Relaxed point defects in Dy2MgZrO6 (P21/c)

Each is one defect in a periodic cell, named by the atoms that it adds and removes. Nearby atoms may have rearranged, and its site needn't be the most stable one. Unless it was free, the lattice is the bulk crystal's, which may come from another functional.

One O vacancy (Dy16Mg8O47Zr8), relaxed in r2SCAN:
79
Lattice="-10.7939 0 -0.1065 -5.3181 5.682 7.8729 10.6362 0 -15.7458" pbc="T T T"
O 0.576 0.309 -13.848
O 5.971 0.311 -13.789
O -1.776 1.114 -12.406
O 3.615 1.104 -12.365
Mg 2.581 2.834 -11.866
Zr 5.282 0.005 -11.828
O 0.942 1.703 -11.323
O 6.341 1.708 -11.236
Dy -2.925 0.357 -9.957
Dy 2.479 0.358 -9.897
O -2.1 2.514 -9.894
O 3.308 2.526 -9.871
Dy 0.017 3.192 -9.904
Dy 5.431 3.199 -9.81
O -4.453 1.732 -8.453
O -3.828 4.556 -8.524
O 1.56 4.562 -8.494
O 0.96 1.719 -8.437
Mg -0.088 0.006 -7.926
Zr -2.773 2.838 -7.941
Zr 2.611 2.853 -7.918
Mg -0.073 5.673 -7.922
O -1.729 1.118 -7.36
O -1.108 3.951 -7.406
O 4.289 3.951 -7.379
O 3.682 1.133 -7.345
Dy -5.584 2.48 -6.052
O -4.757 0.303 -5.963
Dy -0.185 2.484 -5.953
O -3.469 3.157 -5.979
O 0.602 0.317 -5.926
O 1.934 3.148 -5.947
Dy -2.623 5.32 -5.943
Dy 2.772 5.316 -5.874
O -7.126 1.069 -4.552
O -6.49 3.953 -4.61
O -1.74 1.092 -4.459
O -1.09 3.956 -4.521
Zr -5.434 0.024 -4.009
Mg -8.128 2.829 -4.047
Mg -2.746 2.842 -3.978
Zr -5.428 5.666 -4.012
O -3.766 4.563 -3.461
O -4.393 1.728 -3.411
O 1.009 1.711 -3.408
O 1.64 4.57 -3.443
Dy -8.244 0.343 -2.103
O -6.124 5.363 -2.052
Dy -2.842 0.363 -2.045
O -7.402 2.509 -2.05
O -2.008 2.522 -1.97
Dy -5.29 3.207 -1.969
Dy 0.111 3.191 -1.975
O -0.721 5.355 -1.993
O -9.151 4.549 -0.663
O -9.759 1.718 -0.638
O -3.73 4.57 -0.566
O -4.365 1.734 -0.531
Mg -10.791 0.003 -0.103
Zr -8.101 2.827 -0.089
Mg -10.791 5.666 -0.097
Zr -2.679 2.832 -0.004
O -6.419 3.934 0.421
O -7.038 1.116 0.496
O -1.637 1.118 0.575
O -1.023 3.944 0.559
Dy -10.889 2.466 1.887
Dy -5.5 2.476 1.885
O -8.779 3.143 1.873
O -3.383 3.162 1.95
Dy -7.952 5.31 1.936
Dy -2.598 5.351 1.918
O -6.421 3.958 3.31
Mg -13.448 2.856 3.841
Zr -5.37 5.667 3.912
O -9.097 4.575 4.364
O -3.724 4.548 4.467
O -11.445 5.353 5.804
O -6.056 5.36 5.875
